Relaxed point defects in SrSc2O4 (Cmcm)

Each is one defect in a periodic cell, named by the atoms that it adds and removes. Nearby atoms may have rearranged, and its site needn't be the most stable one. Unless it was free, the lattice is the bulk crystal's, which may come from another functional.

Sr in place of one Sc atom (O40Sc19Sr11, charge -1), loosely relaxed in r2SCAN:
70
Lattice="-7.9484 -5.2233 0 7.9484 -5.2233 0 0 0 10.5999" pbc="T T T"
Sc -3.193 -6.661 0.72
Sc 3.196 -6.662 0.718
Sc -1.592 -1.406 0.719
Sc 1.593 -1.407 0.719
Sr 0.002 -6.561 0.891
O -1.759 -8.148 1.111
O 1.762 -8.147 1.113
O 0.002 -2.769 1.093
O -3.169 -2.74 1.088
O 3.174 -2.739 1.089
Sr 0.002 -9.305 2.634
O -6.354 -5.919 2.649
O -3.123 -5.9 2.636
O 3.129 -5.901 2.636
O 6.36 -5.919 2.648
Sr -4.74 -4.087 2.666
Sr 4.746 -4.086 2.67
Sr -1.616 -3.962 2.668
Sr 1.621 -3.963 2.668
O 0.003 -5.621 2.982
O -1.57 -7.97 4.19
O 1.575 -7.971 4.19
O -3.188 -2.729 4.2
O 0.002 -2.711 4.213
O 3.192 -2.73 4.199
Sc -3.152 -6.632 4.541
Sc 3.156 -6.631 4.541
Sc 0.003 -6.613 4.632
Sc -1.594 -1.388 4.567
Sc 1.6 -1.389 4.567
O 0.003 -10.439 5.29
O -4.766 -5.217 5.278
O 4.771 -5.218 5.281
O -1.623 -5.224 5.385
O 1.627 -5.223 5.385
Sc -3.182 -3.821 6.05
Sc 0.003 -3.805 6.046
Sc 3.187 -3.821 6.05
Sc -1.588 -9.033 6.062
Sc 1.592 -9.033 6.062
O -3.164 -7.695 6.403
O 3.169 -7.695 6.403
O -1.59 -2.47 6.408
O 1.596 -2.47 6.409
O 0.002 -7.721 6.457
O -6.337 -4.602 7.917
O 6.341 -4.602 7.917
O -3.202 -4.544 7.929
O 0.003 -4.544 7.942
O 3.206 -4.544 7.929
Sr 0.002 -1.167 7.938
Sr -4.753 -6.412 7.951
Sr -1.59 -6.376 7.963
Sr 1.594 -6.377 7.963
Sr 4.758 -6.413 7.952
O 0.002 -7.812 9.404
O -3.156 -7.691 9.457
O 3.162 -7.691 9.455
O -1.578 -2.464 9.467
O 1.583 -2.464 9.467
Sc -1.585 -9.05 9.833
Sc 1.59 -9.049 9.834
Sc -3.191 -3.826 9.835
Sc 0.001 -3.789 9.825
Sc 3.194 -3.827 9.835
O -1.727 -5.146 10.503
O 1.736 -5.148 10.508
O -4.777 -5.275 10.558
O 4.78 -5.274 10.559
O 0.003 -0.036 10.593

Sc in place of one O atom (O39Sc21Sr10, charge +1), loosely relaxed in r2SCAN:
70
Lattice="-7.9484 -5.2233 0 7.9484 -5.2233 0 0 0 10.5999" pbc="T T T"
O -1.537 -5.126 0.004
O 1.548 -5.129 0
O -4.611 -5.12 0.086
O 4.633 -5.126 0.073
Sc 0.008 -6.586 0.744
Sc -3.177 -6.549 0.771
Sc 3.2 -6.546 0.773
Sc -1.687 -1.372 0.881
Sc 1.709 -1.378 0.9
O -1.597 -7.88 1.134
O 1.611 -7.88 1.143
O -3.202 -2.73 1.118
O 3.22 -2.735 1.118
O 0.011 -2.641 1.125
Sr 0.005 -9.271 2.626
Sr -1.583 -4.075 2.624
Sr 1.593 -4.077 2.635
Sr -4.759 -4.013 2.631
Sr 4.772 -4.01 2.633
O -3.174 -5.891 2.702
O 0.005 -5.91 2.677
O 3.188 -5.887 2.702
O -6.324 -5.834 2.726
O 6.335 -5.836 2.718
O -1.581 -8.047 4.231
O 1.587 -8.048 4.234
O -3.234 -2.789 4.163
O 0.003 -2.787 4.192
O 3.234 -2.79 4.166
Sc 0 -6.74 4.53
Sc -1.661 -1.457 4.504
Sc 1.661 -1.454 4.516
Sc -3.148 -6.675 4.574
Sc 3.152 -6.675 4.574
O -1.567 -5.325 5.31
O 1.575 -5.317 5.306
O 0.003 -0.058 5.328
O -4.791 -5.299 5.386
O 4.797 -5.301 5.386
Sc -0.002 -4.03 5.897
Sc -3.26 -3.869 6.048
Sc 3.254 -3.866 6.044
Sc -1.56 -9.084 6.107
Sc 1.56 -9.08 6.106
O -1.707 -2.628 6.288
O 1.709 -2.612 6.301
O -3.124 -7.762 6.452
O 3.128 -7.76 6.455
O 0.003 -7.749 6.459
Sr -0.019 -1.542 7.248
Sr -4.78 -6.403 7.948
O 0.002 -4.447 7.906
Sr 4.783 -6.396 7.958
Sr -1.58 -6.343 7.966
Sr 1.585 -6.343 7.97
O -3.196 -4.536 7.981
O 3.201 -4.533 7.979
O -6.531 -4.72 8.101
O 6.544 -4.723 8.086
Sc 0.037 -0.526 9.393
O 0.01 -7.709 9.529
O -3.251 -7.604 9.487
O 3.264 -7.599 9.492
O -1.436 -2.225 9.47
O 1.45 -2.227 9.471
Sc -1.716 -8.891 9.934
Sc 1.74 -8.884 9.95
Sc -3.165 -3.796 9.883
Sc 3.185 -3.795 9.88
Sc 0.01 -3.719 9.861

Sc in place of one O atom (O39Sc21Sr10, charge +3), loosely relaxed in r2SCAN:
70
Lattice="-7.9484 -5.2233 0 7.9484 -5.2233 0 0 0 10.5999" pbc="T T T"
O 0 -10.412 0.038
O -4.756 -5.202 0.046
O 4.756 -5.202 0.045
Sc -3.203 -6.603 0.764
Sc 0 -6.593 0.784
Sc 3.204 -6.604 0.764
Sc -1.569 -1.43 0.785
Sc 1.57 -1.429 0.785
O -1.581 -7.951 1.125
O 1.582 -7.951 1.125
O 0 -2.755 1.125
O -3.175 -2.735 1.113
O 3.176 -2.734 1.113
Sr 0.001 -9.282 2.645
O -3.166 -5.889 2.645
O 3.167 -5.888 2.645
Sr -4.74 -4.051 2.633
Sr -1.592 -4.054 2.639
Sr 1.593 -4.054 2.639
Sr 4.741 -4.049 2.634
O -6.354 -5.874 2.654
O 0.001 -5.892 2.662
O 6.355 -5.874 2.654
O -1.576 -7.954 4.169
O 1.577 -7.954 4.17
O 0 -2.765 4.174
O -3.173 -2.746 4.179
O 3.173 -2.746 4.179
Sc -3.203 -6.608 4.527
Sc 0 -6.6 4.528
Sc 3.205 -6.608 4.526
Sc -1.573 -1.448 4.507
Sc 1.574 -1.447 4.508
O -4.732 -5.226 5.243
O 4.731 -5.225 5.244
O 0 -10.403 5.311
O -1.576 -5.228 5.315
O 1.577 -5.229 5.318
Sc -1.78 -9.09 5.791
Sc 1.782 -9.09 5.792
Sc -3.134 -3.79 6.034
Sc 0.001 -3.847 6.012
Sc 3.135 -3.791 6.032
O -3.173 -7.702 6.377
O 3.175 -7.702 6.376
O -1.588 -2.476 6.387
O 1.589 -2.477 6.387
Sc 0.001 -8.756 7.835
Sr -4.77 -6.426 7.946
Sr 4.77 -6.425 7.946
O -3.244 -4.495 7.949
O 3.244 -4.493 7.949
Sr 0 -1.395 7.945
Sr -1.688 -6.229 7.959
Sr 1.688 -6.228 7.958
O -6.361 -4.567 7.957
O 6.362 -4.567 7.957
O 0 -4.489 7.953
O 0.001 -7.683 9.449
O -3.173 -7.693 9.515
O 3.174 -7.693 9.515
O -1.589 -2.469 9.507
O 1.589 -2.469 9.507
Sc -3.145 -3.781 9.864
Sc 0 -3.832 9.894
Sc 3.145 -3.781 9.865
Sc -1.744 -9.071 10.065
Sc 1.745 -9.071 10.064
O -1.577 -5.224 10.585
O 1.577 -5.225 10.584

Sc in place of one O atom (O39Sc21Sr10, charge +5), loosely relaxed in r2SCAN:
70
Lattice="-7.9484 -5.2233 0 7.9484 -5.2233 0 0 0 10.5999" pbc="T T T"
O -0.016 -10.434 0.01
O 4.798 -5.193 0.02
Sc 0.155 -6.684 0.278
O -1.435 -5.262 0.297
Sc -3.347 -6.622 0.581
Sc -1.605 -1.363 0.67
Sc 1.538 -1.412 0.723
Sc 3.178 -6.628 0.762
O 1.515 -7.923 1.103
O -3.23 -2.721 1.087
O 0.009 -2.73 1.091
O 3.197 -2.744 1.099
O -1.501 -7.861 1.207
Sr 0.045 -9.453 2.649
Sc -1.355 -6.558 2.644
O -6.29 -5.964 2.649
O 6.333 -6.021 2.648
O -3.093 -5.9 2.649
O 3.017 -5.857 2.648
Sr 4.746 -4.171 2.65
Sr -4.794 -4.048 2.649
Sr -1.651 -3.615 2.65
Sr 1.617 -3.882 2.65
O -1.5 -7.856 4.088
O 1.514 -7.924 4.196
O -3.23 -2.72 4.212
O 0.008 -2.731 4.207
O 3.197 -2.744 4.198
Sc 3.176 -6.628 4.535
Sc -1.605 -1.363 4.627
Sc 1.538 -1.413 4.576
Sc -3.345 -6.621 4.716
Sc 0.151 -6.682 5.013
O -1.442 -5.26 5.019
O -0.017 -10.433 5.286
O -4.767 -5.226 5.316
O 4.798 -5.194 5.278
O 1.613 -5.247 5.378
Sc -1.614 -9.11 6.102
Sc 1.633 -9.106 6.1
Sc -3.21 -3.762 6.076
Sc -0.004 -3.785 6.058
Sc 3.162 -3.832 6.062
O -3.13 -7.693 6.392
O 3.161 -7.713 6.402
O -1.606 -2.487 6.407
O 1.593 -2.488 6.404
O 0.002 -7.771 6.554
Sr -4.768 -6.437 7.948
Sr -1.625 -6.389 7.949
O -6.35 -4.62 7.948
O -3.177 -4.567 7.95
O -0.031 -4.591 7.949
O 6.35 -4.591 7.949
O 3.234 -4.515 7.948
Sr -0.002 -1.218 7.949
Sr 4.763 -6.414 7.95
Sr 1.664 -6.344 7.951
O 0.002 -7.773 9.338
O -3.131 -7.692 9.504
O 3.16 -7.714 9.495
O -1.604 -2.491 9.491
O 1.593 -2.49 9.495
Sc -1.614 -9.108 9.795
Sc 1.63 -9.105 9.797
Sc -3.213 -3.759 9.821
Sc -0.003 -3.787 9.841
Sc 3.162 -3.833 9.834
O 1.616 -5.246 10.523
O -4.767 -5.226 10.581

Sc in place of one O atom (O39Sc21Sr10, charge -1), loosely relaxed in r2SCAN:
70
Lattice="-7.9484 -5.2233 0 7.9484 -5.2233 0 0 0 10.5999" pbc="T T T"
Sc -0.03 -9.05 0.495
Sc -3.178 -6.626 0.738
Sc 3.172 -6.628 0.729
Sc -1.656 -1.393 0.733
Sc 0.005 -6.401 0.819
Sc 1.652 -1.397 0.75
O -1.597 -8.026 1.131
O 1.587 -8.033 1.109
O -3.209 -2.793 1.116
O 3.221 -2.791 1.12
O 0.002 -2.704 1.098
O -3.144 -5.882 2.644
O 3.153 -5.886 2.639
Sr -4.771 -4.069 2.605
Sr 4.78 -4.07 2.619
O -6.331 -5.951 2.699
O 6.36 -5.928 2.68
O 0.008 -5.808 2.686
Sr -1.598 -3.978 2.651
Sr 1.611 -3.975 2.659
Sr 0.022 -9.422 3.124
O -1.583 -7.977 4.178
O 1.605 -7.977 4.183
O -3.19 -2.79 4.186
O 0.007 -2.787 4.206
O 3.21 -2.795 4.194
Sc -3.166 -6.628 4.539
Sc 3.184 -6.629 4.535
Sc 0.008 -6.587 4.599
Sc -1.614 -1.453 4.591
Sc 1.635 -1.453 4.603
O -4.758 -5.251 5.281
O -1.587 -5.248 5.326
O 1.607 -5.249 5.328
O 4.774 -5.249 5.268
O 0.011 -0.021 5.282
Sc -1.604 -9.044 5.999
Sc 1.626 -9.046 6.009
Sc -3.181 -3.883 6.024
Sc 3.2 -3.883 6.029
Sc 0.007 -3.85 6.045
O -3.146 -7.708 6.408
O 0.008 -7.693 6.425
O 3.164 -7.707 6.404
O -1.595 -2.51 6.409
O 1.613 -2.516 6.416
O -6.308 -4.682 7.815
O 6.318 -4.698 7.791
Sr -4.74 -6.51 7.888
Sr 4.75 -6.524 7.884
Sr 0.007 -1.236 7.921
Sr -1.58 -6.387 7.954
Sr 1.593 -6.39 7.95
O -3.205 -4.562 7.958
O 0.008 -4.57 7.965
O 3.227 -4.565 7.964
O -0.008 -7.916 9.489
O -3.261 -7.626 9.459
O 3.264 -7.635 9.456
Sc 5.929 -3.961 9.534
O -1.577 -2.441 9.472
O 1.583 -2.44 9.477
Sc -5.951 -3.953 9.577
Sc -3.058 -3.847 9.89
Sc 0.003 -3.771 9.868
Sc 3.058 -3.846 9.892
O -4.607 -5.24 10.573
O -1.539 -5.22 10.593
O 1.546 -5.22 10.591
O 4.61 -5.245 10.559

Sc in place of one O atom (O39Sc21Sr10, charge +2, atomic moments summing to 0.8 μB), loosely relaxed in r2SCAN:
70
Lattice="-7.9484 -5.2233 0 7.9484 -5.2233 0 0 0 10.5999" pbc="T T T"
O -1.555 -5.122 0.005
O 1.566 -5.124 0.004
O -4.641 -5.113 0.08
O 4.654 -5.116 0.077
Sc 0.005 -6.582 0.748
Sc -3.179 -6.546 0.785
Sc 3.191 -6.544 0.786
Sc -1.688 -1.39 0.906
Sc 1.7 -1.393 0.911
O -1.602 -7.881 1.132
O 1.614 -7.882 1.133
O -3.191 -2.719 1.113
O 3.203 -2.72 1.113
O 0.006 -2.643 1.132
Sr 0.005 -9.26 2.645
Sr -1.581 -4.09 2.648
Sr -4.756 -4.012 2.639
Sr 4.767 -4.012 2.639
O -3.179 -5.896 2.7
O 0.005 -5.922 2.674
O 3.189 -5.894 2.701
O -6.329 -5.832 2.714
O 6.34 -5.832 2.713
Sr 1.59 -4.091 2.65
O -1.579 -8.052 4.236
O 1.588 -8.052 4.237
O -3.232 -2.79 4.162
O 0.004 -2.784 4.194
O 3.24 -2.79 4.163
Sc 0.003 -6.742 4.537
Sc -1.662 -1.457 4.508
Sc 1.668 -1.456 4.511
Sc -3.145 -6.679 4.578
Sc 3.153 -6.679 4.579
O -1.565 -5.324 5.308
O 1.575 -5.322 5.307
O 0.006 -0.057 5.328
O -4.789 -5.301 5.385
O 4.799 -5.301 5.385
Sc 0.002 -4.034 5.885
Sc -3.26 -3.866 6.041
Sc 3.264 -3.866 6.039
Sc -1.556 -9.083 6.101
Sc 1.562 -9.082 6.1
O -1.713 -2.622 6.287
O 1.722 -2.617 6.29
O -3.117 -7.763 6.454
O 0.005 -7.756 6.462
O 3.126 -7.762 6.455
Sr 0 -1.564 7.223
Sr -4.77 -6.404 7.938
Sr 4.779 -6.402 7.941
Sr -1.575 -6.33 7.949
O 0.004 -4.43 7.908
Sr 1.584 -6.329 7.95
O -3.198 -4.526 7.986
O 3.207 -4.524 7.986
O -6.54 -4.737 8.121
O 6.553 -4.737 8.117
Sc 0.014 -0.532 9.368
O 0.007 -7.703 9.525
O -3.237 -7.609 9.493
O 3.249 -7.606 9.494
O -1.432 -2.212 9.474
O 1.442 -2.212 9.473
Sc -1.726 -8.869 9.93
Sc 1.741 -8.867 9.932
Sc -3.16 -3.798 9.874
Sc 3.173 -3.798 9.874
Sc 0.006 -3.72 9.856

Sc in place of one O atom (O39Sc21Sr10, charge +4, atomic moments summing to 0.5 μB), loosely relaxed in r2SCAN:
70
Lattice="-7.9484 -5.2233 0 7.9484 -5.2233 0 0 0 10.5999" pbc="T T T"
O -0.018 -10.432 0.01
O 4.798 -5.197 0.017
O -1.538 -5.261 0.067
Sc 0.157 -6.63 0.348
Sc -3.346 -6.608 0.555
Sc 3.204 -6.64 0.744
Sc -1.595 -1.365 0.687
Sc 1.546 -1.427 0.736
O 1.543 -7.936 1.082
O -3.2 -2.731 1.09
O 0.005 -2.741 1.089
O 3.184 -2.748 1.097
O -1.533 -7.894 1.161
Sr 0.063 -9.432 2.649
Sc -1.398 -6.655 2.647
O 6.348 -5.984 2.649
O -6.295 -5.942 2.649
O -3.108 -5.86 2.649
O 3.085 -5.901 2.649
Sr 4.718 -4.166 2.649
Sr -4.785 -4.034 2.649
Sr 1.576 -4.01 2.649
Sr -1.62 -3.69 2.648
O -1.533 -7.891 4.135
O 1.543 -7.936 4.216
O -3.199 -2.732 4.208
O 0.004 -2.741 4.21
O 3.184 -2.748 4.201
Sc 3.204 -6.64 4.553
Sc -1.595 -1.365 4.611
Sc 1.546 -1.427 4.562
Sc -3.345 -6.607 4.742
Sc 0.156 -6.629 4.948
O -1.54 -5.26 5.239
O -0.018 -10.432 5.287
O -4.776 -5.23 5.324
O 4.797 -5.197 5.281
O 1.615 -5.238 5.371
Sc -1.605 -9.085 6.095
Sc 1.632 -9.087 6.082
Sc -3.174 -3.78 6.078
Sc -0.01 -3.774 6.086
Sc 3.16 -3.833 6.068
O -3.157 -7.702 6.409
O 3.178 -7.711 6.405
O -1.594 -2.467 6.419
O 1.594 -2.481 6.409
O 0.004 -7.743 6.512
Sr -4.782 -6.414 7.949
Sr -1.612 -6.373 7.947
Sr 1.656 -6.376 7.949
Sr 4.762 -6.408 7.949
O -6.354 -4.586 7.949
O -3.184 -4.558 7.95
O -0.001 -4.584 7.95
O 6.352 -4.572 7.949
O 3.216 -4.536 7.948
Sr 0.01 -1.183 7.949
O 0.004 -7.742 9.383
O -3.157 -7.702 9.487
O 3.178 -7.712 9.493
O -1.593 -2.469 9.48
O 1.594 -2.482 9.489
Sc -1.605 -9.084 9.802
Sc 1.631 -9.087 9.814
Sc -3.175 -3.78 9.82
Sc -0.01 -3.774 9.814
Sc 3.16 -3.833 9.828
O 1.616 -5.238 10.528
O -4.776 -5.23 10.573

Sc in place of one Sr atom (O40Sc21Sr9, charge +1), loosely relaxed in r2SCAN:
70
Lattice="-7.9484 -5.2233 0 7.9484 -5.2233 0 0 0 10.5999" pbc="T T T"
O -4.745 -5.22 0.022
O -1.605 -5.22 0.02
O 1.605 -5.22 0.021
O 4.746 -5.22 0.021
Sc -3.19 -6.606 0.746
Sc 3.191 -6.607 0.747
Sc -1.573 -1.375 0.75
Sc 1.574 -1.375 0.749
Sc 0 -6.67 0.789
O -3.152 -2.695 1.128
O 0 -2.706 1.137
O 3.152 -2.695 1.128
O -1.481 -8.074 1.197
O 1.481 -8.075 1.197
Sc 0 -9.295 2.648
O 0.001 -5.861 2.65
O -6.56 -5.603 2.65
O 6.56 -5.604 2.65
O -3.188 -5.914 2.65
O 3.19 -5.914 2.65
Sr -1.597 -4.068 2.651
Sr 1.598 -4.068 2.651
Sr -4.751 -4.01 2.65
Sr 4.754 -4.009 2.651
O -1.482 -8.073 4.104
O 1.481 -8.074 4.103
O -3.152 -2.695 4.173
O 0 -2.706 4.163
O 3.152 -2.695 4.173
Sc 0 -6.671 4.511
Sc -3.19 -6.606 4.554
Sc 3.191 -6.606 4.554
Sc -1.572 -1.374 4.55
Sc 1.574 -1.374 4.551
O -4.746 -5.219 5.278
O -1.605 -5.219 5.28
O 1.605 -5.22 5.28
O 4.746 -5.22 5.279
O 0 -0.007 5.334
Sc -1.576 -9.039 6.047
Sc 1.575 -9.039 6.047
Sc -3.174 -3.798 6.038
Sc 0 -3.812 6.033
Sc 3.174 -3.798 6.038
O -3.155 -7.694 6.371
O 0 -7.691 6.402
O 3.155 -7.694 6.371
O -1.585 -2.451 6.383
O 1.586 -2.451 6.383
Sr -4.76 -6.385 7.95
Sr -1.584 -6.376 7.95
Sr 1.584 -6.376 7.95
Sr 4.76 -6.384 7.95
O 0 -4.52 7.95
Sr 0 -1.176 7.95
O -6.353 -4.553 7.95
O 6.353 -4.553 7.95
O -3.179 -4.517 7.95
O 3.178 -4.517 7.95
O -3.154 -7.695 9.53
O 0 -7.691 9.498
O 3.155 -7.695 9.529
O -1.585 -2.451 9.517
O 1.586 -2.451 9.517
Sc -1.575 -9.039 9.853
Sc 1.575 -9.038 9.853
Sc -3.175 -3.797 9.862
Sc 0 -3.811 9.866
Sc 3.174 -3.798 9.862
O 0.001 -0.007 10.567
